Relaxed structures from a DFT study of interstitial H in amorphous In-Sn-Zn oxide (In:Sn:Zn = 3:1:2)

They can include metastable forms and reference structures, such as a clean host or a free molecule. Learned potentials proposed many of the starting structures, and made any amorphous part.

A periodic cell (HIn30O85Sn10Zn20, charge -1), relaxed in HSE06:
146
Lattice="12.2567 0 0 0 12.2567 0 0 0 12.2567" pbc="T T T"
O 7.725 9.174 -0.001
O 7.819 3.425 0.146
Zn 2.66 3.304 0.221
O 9.689 6.121 0.227
Zn 7.811 7.149 0.245
In 11.533 10.342 0.245
O 9.44 0.916 0.363
O 11.127 3.42 0.636
O 6.02 6.399 0.699
O 0.135 12.25 0.838
O 0.943 9.043 0.973
Sn 7.664 1.455 1.129
O 0.102 6.346 1.137
Sn 9.368 4.34 1.163
Sn 6.12 4.338 1.26
In 4.832 9.821 1.315
O 3.83 0.8 1.588
Zn 10.406 7.432 1.623
O 2.938 6.515 1.689
O 10.312 9.65 1.71
In 2.025 11.932 1.798
In 10.903 1.19 1.876
In 8.145 9.775 1.939
O 1.983 3.522 2.043
In 0.121 4.415 2.089
O 6.246 2.509 2.216
O 7.797 5.016 2.163
O 8.543 7.633 2.272
O 3.142 10.294 2.342
O 7.605 12.041 2.267
Sn 1.278 7.546 2.354
O 9.152 2.486 2.462
Zn 5.884 6.968 2.615
O 6.122 8.998 2.634
O 5.192 5.078 2.879
O 10.437 4.953 2.95
In 3.2 4.864 3.208
In 4.839 1.225 3.34
O 11.601 7.848 3.266
O 11.746 2.582 3.351
O 1.552 0.544 3.588
O 10.612 12.027 3.555
O 1.084 5.697 3.661
Zn 8.299 6.211 3.707
In 10.864 9.83 3.788
Zn 1.663 2.408 3.907
O 2.288 8.125 3.997
O 8.442 10.117 4.018
O 3.702 2.818 4.086
Sn 9.956 3.208 4.229
In 8.42 0.014 4.272
In 3.09 10.143 4.372
O 6.575 6.925 4.473
O 0.65 10.24 4.456
O 4.503 11.809 4.537
Zn 6.744 3.194 4.602
In 11.308 6.228 4.56
Zn 0.069 12.187 4.642
O 6.563 1.266 4.689
O 8.283 4.305 4.758
In 6.762 9.012 4.773
O 9.334 1.651 5.34
O 3.609 5.488 5.323
O 9.453 6.818 5.342
O 4.725 9.052 5.304
In 2.079 6.799 5.591
O 1.649 3.303 5.711
O 10.793 4.375 5.655
O 10.685 9.651 5.905
In 5.539 6.067 6.027
O 5.626 3.871 6.121
In 3.635 3.297 6.2
In 5.486 0.237 6.295
O 0.183 6.318 6.323
O 2.704 10.601 6.44
In 0.646 9.802 6.545
O 8.214 11.791 6.46
H 11.72 2.265 6.636
O 0.341 12.003 6.594
In 8.971 5.168 6.698
O 7.538 8.769 6.656
Zn 2.243 0.138 6.923
O 3.761 1.304 6.942
In 0.237 4.187 6.85
In 9.521 8.23 6.989
Zn 10.032 11.068 7.031
O 2.362 8.187 7.093
Sn 4.118 9.309 7.201
Sn 8.691 1.402 7.365
O 7.026 5.667 7.498
O 8.607 3.358 7.602
O 4.878 7.375 7.618
O 5.443 10.789 7.581
O 6.659 1.379 7.67
Zn 6.604 3.56 7.786
Zn 7.388 10.359 7.789
O 10.269 0.392 8.044
In 12.111 1.324 8.143
O 12.066 8.766 8.115
O 9.823 6.503 8.163
O 1.816 5.737 8.26
Zn 0.122 6.868 8.343
O 9.359 9.795 8.496
O 0.253 3.408 8.767
O 3.617 3.449 8.783
O 1.708 0.579 8.87
Zn 3.451 1.538 9.017
In 3.147 7.137 8.979
In 6.47 6.864 9.115
O 3.686 9.304 9.25
Zn 1.965 4.201 9.422
O 6.8 8.824 9.6
Zn 11.229 9.554 9.63
O 8.628 1.595 9.681
O 6.388 3.289 9.693
In 6.641 1.047 9.83
O 7.293 11.256 9.778
O 4.663 0.253 9.911
O 4.694 6.132 10.105
O 11.804 6.198 10.091
In 5.339 10.295 10.1
Zn 4.79 4.144 10.241
Zn 8.2 3.455 10.339
Sn 9.826 6.318 10.283
O 11.729 1.349 10.429
O 9.873 4.292 10.367
Sn 8.489 9.701 10.471
O 7.84 6.299 10.558
Zn 9.885 0.557 10.704
O 9.997 8.308 10.661
O 0.494 10.339 10.738
In 11.688 3.459 10.768
In 1.19 0.225 10.896
O 2.228 7.255 10.914
O 10.09 10.889 10.99
O 1.339 4.258 11.313
O 2.813 1.723 11.356
In 2.212 9.3 11.5
Zn 0.745 6.198 11.577
Sn 4.346 0.494 11.943
O 6.228 1.327 11.938
O 4.145 8.668 12.049
O 2.657 11.389 11.972
In 4.054 6.577 12.133
O 5.418 11.052 12.078
O 4.465 4.237 12.251

A periodic cell (HIn30O85Sn10Zn20, charge -1), relaxed in r2SCAN:
146
Lattice="12.2567 0 0 0 12.2567 0 0 0 12.2567" pbc="T T T"
O 7.747 3.5 0.122
O 9.633 6.12 0.117
Zn 2.66 3.35 0.244
Zn 7.802 7.15 0.289
In 11.65 10.305 0.302
O 9.41 0.842 0.392
O 11.103 3.449 0.539
O 6.014 6.447 0.751
O 0.198 0.007 0.946
O 1.009 9.026 1.01
Sn 7.617 1.457 1.122
Sn 9.338 4.357 1.122
O 0.02 6.382 1.119
Sn 6.08 4.39 1.318
In 4.84 9.892 1.37
O 3.808 0.813 1.646
Zn 10.44 7.423 1.58
O 2.882 6.468 1.71
O 10.343 9.581 1.653
In 10.867 1.143 1.904
In 8.148 9.728 1.892
O 1.94 3.481 2.042
In 0.091 4.404 2.022
In 2.044 11.96 1.985
O 6.173 2.528 2.157
O 7.785 5.044 2.172
O 8.575 7.593 2.207
O 7.517 12.005 2.224
O 9.111 2.516 2.34
Sn 1.254 7.518 2.392
O 3.105 10.254 2.413
Zn 5.83 7.049 2.673
O 6.132 9.058 2.7
O 10.405 4.949 2.875
O 5.139 5.133 2.944
O 11.712 2.571 3.322
In 3.129 4.874 3.259
O 11.607 7.833 3.29
In 4.77 1.368 3.375
O 10.599 12.006 3.543
O 1.009 5.602 3.66
Zn 8.257 6.291 3.705
In 10.805 9.782 3.8
O 8.607 9.99 3.904
O 1.541 0.549 3.951
Zn 1.466 2.504 3.983
Sn 9.846 3.239 4.126
O 2.238 7.975 4.114
O 3.512 2.875 4.164
In 8.274 12.151 4.21
In 3.001 9.946 4.418
O 6.547 7.028 4.502
O 0.61 10.254 4.503
O 6.453 1.343 4.629
In 11.3 6.199 4.564
O 4.267 11.921 4.563
Zn 6.743 3.203 4.726
O 8.204 4.383 4.711
Zn 12.129 12.144 4.804
In 6.812 9.154 4.929
O 9.131 1.631 5.09
O 9.46 6.865 5.329
O 3.522 5.455 5.42
O 4.69 9.132 5.415
O 10.702 4.367 5.536
Zn 2.691 0.31 5.61
In 2.011 6.742 5.838
O 7.218 11.153 5.799
O 1.484 3.004 5.941
O 10.591 9.746 5.922
In 5.492 6.102 6.022
O 5.554 3.886 6.132
In 5.616 0.186 6.294
In 3.532 3.35 6.332
O 0.103 6.161 6.41
O 2.569 10.755 6.426
In 0.57 9.84 6.635
In 8.885 5.221 6.655
O 3.831 1.284 6.84
O 7.54 8.51 6.82
O 12.048 11.847 6.831
In 12.198 3.969 6.893
In 9.625 8.275 7.059
Zn 10.066 11.298 7.074
Sn 9.072 1.462 7.212
O 11.019 2.186 7.157
O 2.214 8.335 7.158
Sn 3.976 9.448 7.283
O 8.543 3.368 7.488
O 6.95 5.647 7.498
O 6.862 1.292 7.643
O 4.773 7.46 7.621
Zn 6.604 3.433 7.704
Zn 7.342 10.245 7.717
O 5.385 10.783 7.816
O 11.846 8.636 8.089
In 0.143 1.196 8.249
O 9.83 6.448 8.15
O 1.895 5.818 8.263
Zn 0.09 6.764 8.366
O 9.302 10.012 8.438
O 3.62 3.364 8.693
Zn 3.474 1.354 8.805
O 0.44 3.348 8.815
O 1.822 0.381 9.017
In 6.45 6.987 8.991
In 3.169 7.198 9.074
Zn 2.052 4.242 9.41
O 3.598 9.347 9.387
O 8.939 1.572 9.614
O 6.366 3.271 9.647
O 6.809 8.903 9.604
H 9.216 2.513 9.697
Zn 11.303 9.539 9.681
In 6.763 1.126 9.778
O 4.725 0.331 9.923
O 7.367 11.371 9.918
O 11.79 6 10.106
O 4.732 6.129 10.104
In 5.359 10.426 10.07
Zn 4.728 4.132 10.175
O 9.73 4.17 10.245
Sn 9.805 6.266 10.223
O 11.76 1.321 10.437
Sn 8.511 9.762 10.449
Zn 7.783 4.172 10.514
O 7.761 6.17 10.464
O 9.948 8.267 10.502
In 11.687 3.531 10.693
O 0.546 10.307 10.763
Zn 10.011 0.499 10.856
In 1.261 0.264 11.021
O 2.221 7.256 10.981
O 10.195 10.839 10.992
O 1.386 4.298 11.306
O 2.828 1.768 11.428
In 2.309 9.335 11.505
Zn 0.751 6.196 11.6
O 6.262 1.372 11.887
Sn 4.364 0.549 11.96
O 4.183 8.649 12.148
O 5.43 11.095 12.107
O 2.694 11.401 12.089
O 4.459 4.278 12.231
In 4.05 6.564 12.157
O 7.747 9.138 12.211

A periodic cell (HIn30O85Sn10Zn20, charge -1), relaxed in HSE06:
146
Lattice="12.2567 0 0 0 12.2567 0 0 0 12.2567" pbc="T T T"
O 7.746 3.508 0.129
O 9.611 6.115 0.107
Zn 2.655 3.361 0.234
Zn 7.802 7.156 0.279
In 11.647 10.316 0.327
O 9.425 0.859 0.415
O 11.088 3.502 0.521
O 6.016 6.439 0.741
O 0.196 12.253 0.981
Sn 7.626 1.47 1.123
Sn 9.328 4.368 1.126
O 0.01 6.38 1.119
O 0.992 9.017 1.052
Sn 6.077 4.393 1.318
In 4.83 9.906 1.383
O 3.843 0.773 1.649
Zn 10.438 7.412 1.59
O 2.851 6.449 1.705
O 10.352 9.584 1.671
In 10.855 1.113 1.942
In 8.161 9.713 1.893
O 1.925 3.487 2.04
In 0.076 4.403 2.013
In 2.057 11.971 1.988
O 6.165 2.528 2.125
O 7.776 5.043 2.172
O 8.572 7.589 2.207
O 7.54 12.03 2.224
O 9.108 2.532 2.333
Sn 1.235 7.49 2.403
O 3.11 10.275 2.439
Zn 5.847 7.048 2.663
O 6.138 9.07 2.684
O 10.398 4.95 2.874
O 5.119 5.142 2.915
O 11.691 2.569 3.303
In 3.121 4.878 3.25
O 11.6 7.819 3.307
In 4.781 1.376 3.369
O 0.994 5.591 3.641
O 10.603 11.989 3.565
Zn 8.262 6.292 3.718
In 10.8 9.768 3.816
O 1.54 0.546 3.949
O 8.601 9.994 3.895
Zn 1.473 2.502 3.961
O 3.527 2.883 4.144
Sn 9.838 3.248 4.112
O 2.217 7.956 4.115
In 8.268 12.152 4.204
In 2.974 9.92 4.425
O 6.537 7.034 4.501
O 0.605 10.238 4.531
O 6.451 1.362 4.624
In 11.31 6.186 4.575
O 4.284 11.941 4.562
O 8.214 4.385 4.715
Zn 6.749 3.213 4.757
Zn 12.14 12.125 4.82
In 6.8 9.166 4.911
O 9.13 1.636 5.064
O 9.476 6.847 5.339
O 3.529 5.463 5.413
O 4.683 9.14 5.404
O 10.703 4.354 5.527
Zn 2.715 0.302 5.601
O 7.205 11.164 5.772
O 1.505 3.033 5.911
In 2.026 6.738 5.859
O 10.59 9.727 5.926
In 5.497 6.112 6.028
O 5.553 3.905 6.151
In 5.62 0.199 6.282
In 3.543 3.348 6.304
O 0.129 6.124 6.403
O 2.58 10.749 6.416
In 0.578 9.841 6.65
In 8.889 5.219 6.659
O 3.838 1.3 6.834
O 7.542 8.532 6.782
In 12.198 3.933 6.861
O 12.055 11.831 6.863
O 11.035 2.158 7.135
O 2.225 8.347 7.135
In 9.605 8.275 7.051
Zn 10.074 11.284 7.081
Sn 9.078 1.457 7.18
Sn 3.985 9.445 7.27
O 8.549 3.356 7.458
O 6.96 5.669 7.491
O 6.857 1.292 7.644
O 4.776 7.46 7.615
Zn 6.613 3.422 7.713
Zn 7.339 10.249 7.698
O 5.383 10.785 7.795
O 9.823 6.461 8.142
O 11.869 8.651 8.1
In 0.121 1.191 8.276
O 1.912 5.867 8.28
Zn 0.091 6.769 8.358
O 9.286 10.003 8.433
O 3.609 3.376 8.701
Zn 3.477 1.364 8.799
O 0.407 3.362 8.798
O 1.812 0.413 9.033
In 6.444 6.986 8.996
In 3.184 7.226 9.095
Zn 2.026 4.257 9.375
O 3.627 9.345 9.363
O 8.941 1.564 9.627
O 6.808 8.898 9.604
H 9.215 2.501 9.699
O 6.375 3.268 9.654
Zn 11.311 9.514 9.707
In 6.773 1.121 9.773
O 4.731 0.343 9.928
O 7.362 11.363 9.915
In 5.364 10.439 10.038
O 11.779 6.021 10.105
O 4.732 6.145 10.113
Zn 4.736 4.142 10.166
O 9.739 4.18 10.22
Sn 9.8 6.267 10.211
O 7.767 6.166 10.439
Sn 8.509 9.761 10.439
O 11.774 1.322 10.452
Zn 7.796 4.171 10.521
O 9.928 8.262 10.487
In 11.679 3.539 10.688
O 0.544 10.292 10.806
Zn 10.017 0.498 10.878
In 1.274 0.261 11.028
O 2.226 7.269 10.993
O 10.19 10.83 11
O 1.373 4.292 11.288
O 2.835 1.745 11.47
Zn 0.752 6.194 11.593
In 2.287 9.323 11.581
O 6.286 1.328 11.888
Sn 4.378 0.537 11.961
O 5.389 11.063 12.082
O 2.678 11.397 12.104
O 4.463 4.287 12.232
In 4.049 6.56 12.173
O 4.142 8.633 12.218
O 7.774 9.149 12.21

A periodic cell (In30O85Sn10Zn20), relaxed in r2SCAN:
145
Lattice="12.2567 0 0 0 12.2567 0 0 0 12.2567" pbc="T T T"
O 7.818 3.458 0.059
Zn 7.787 7.106 0.13
Zn 2.631 3.302 0.227
O 9.669 6.151 0.153
O 9.44 0.852 0.277
In 11.648 10.294 0.307
O 11.114 3.322 0.609
O 6.005 6.365 0.78
O 0.189 12.235 0.944
Sn 7.651 1.405 1.023
O 0.979 8.943 0.988
Sn 9.368 4.334 1.088
O 0.085 6.255 1.119
Sn 6.108 4.302 1.274
In 4.787 9.933 1.34
O 3.806 0.801 1.596
Zn 10.325 7.419 1.595
O 10.297 9.528 1.598
In 10.865 1.17 1.841
O 2.948 6.413 1.791
In 8.12 9.79 1.823
O 6.168 2.4 1.989
O 1.954 3.445 2.036
In 2.036 11.986 1.964
In 0.095 4.341 2.08
O 7.808 4.941 2.166
O 8.377 7.573 2.176
O 7.563 11.972 2.153
O 9.095 2.393 2.399
Sn 1.233 7.442 2.375
O 3.051 10.249 2.375
Zn 6.213 7.223 2.499
O 6.132 9.209 2.679
O 10.378 4.874 2.89
O 5.27 4.686 3.076
In 3.2 4.8 3.245
O 11.533 7.767 3.217
In 4.773 1.364 3.318
O 11.69 2.522 3.401
O 10.533 12.024 3.489
O 0.991 5.57 3.706
Zn 8.248 6.174 3.7
In 10.778 9.754 3.739
O 1.549 0.533 3.946
O 8.613 9.992 3.854
Zn 1.421 2.483 4.058
O 2.141 8.007 4.099
O 3.443 2.798 4.208
Sn 9.78 3.142 4.181
In 8.281 12.19 4.157
Zn 6.4 3.493 4.411
O 6.51 7.013 4.398
In 3.051 9.916 4.366
O 0.548 10.278 4.416
In 11.266 6.145 4.535
O 4.317 11.896 4.504
O 6.459 1.49 4.552
O 8.151 4.277 4.749
Zn 12.096 12.15 4.692
In 6.814 9.184 4.844
O 9.418 6.838 5.247
O 9.165 1.52 5.326
O 3.49 5.465 5.354
O 4.692 9.068 5.396
Zn 2.749 0.302 5.554
O 10.634 4.319 5.575
In 1.955 6.712 5.771
O 10.638 9.604 5.849
O 7.248 11.2 5.75
O 1.424 2.955 6.034
In 5.413 6.223 5.974
O 5.483 3.957 6.123
In 5.67 0.259 6.191
O 2.56 10.741 6.344
In 3.495 3.35 6.351
O 0.046 6.169 6.402
In 0.602 9.791 6.514
In 8.799 5.295 6.6
O 7.512 8.499 6.703
O 3.872 1.275 6.805
O 11.973 11.858 6.771
In 12.144 4.002 6.924
In 9.566 8.25 7.001
O 2.179 8.317 7.095
O 10.92 2.14 7.245
Zn 10.333 11.039 7.182
Sn 3.949 9.436 7.26
Sn 8.964 1.818 7.385
O 6.871 5.739 7.427
O 6.949 1.347 7.536
O 4.737 7.48 7.639
Zn 7.248 10.196 7.636
Zn 6.487 3.61 7.697
O 8.48 3.659 7.781
O 5.354 10.796 7.753
O 9.789 6.473 8.108
O 11.832 8.746 8.062
In 0.164 1.2 8.219
O 1.892 5.809 8.225
Zn 0.124 6.864 8.312
O 9.169 10.12 8.298
O 3.607 3.348 8.694
Zn 3.489 1.328 8.763
O 0.398 3.333 8.807
O 1.832 0.338 8.939
In 6.431 6.929 9.043
In 3.169 7.163 9.083
O 8.951 1.285 9.34
Zn 2.025 4.232 9.38
O 3.566 9.332 9.368
O 6.808 8.874 9.524
O 6.374 3.241 9.614
In 6.809 1.08 9.701
Zn 11.36 9.469 9.744
O 4.738 0.32 9.866
O 7.291 11.318 9.949
In 5.329 10.4 10.033
O 4.733 6.086 10.118
O 11.827 6.244 10.06
Zn 4.743 4.079 10.197
Sn 9.838 6.279 10.189
Zn 7.989 3.954 10.329
O 11.797 1.232 10.408
O 9.88 4.241 10.356
O 9.874 8.286 10.376
Sn 8.479 9.771 10.41
O 7.797 6.088 10.459
Zn 9.982 0.467 10.716
In 11.7 3.364 10.739
O 0.57 10.267 10.785
O 10.204 10.797 10.94
In 1.303 0.186 10.959
O 2.254 7.191 11.007
O 1.344 4.241 11.269
O 2.828 1.738 11.381
In 2.314 9.278 11.533
Zn 0.733 6.147 11.576
O 6.299 1.341 11.785
Sn 4.392 0.55 11.908
O 5.427 11.083 12.072
O 2.716 11.363 12.062
O 4.447 4.237 12.235
In 4.038 6.515 12.188
O 4.199 8.602 12.165
O 7.735 9.095 12.161
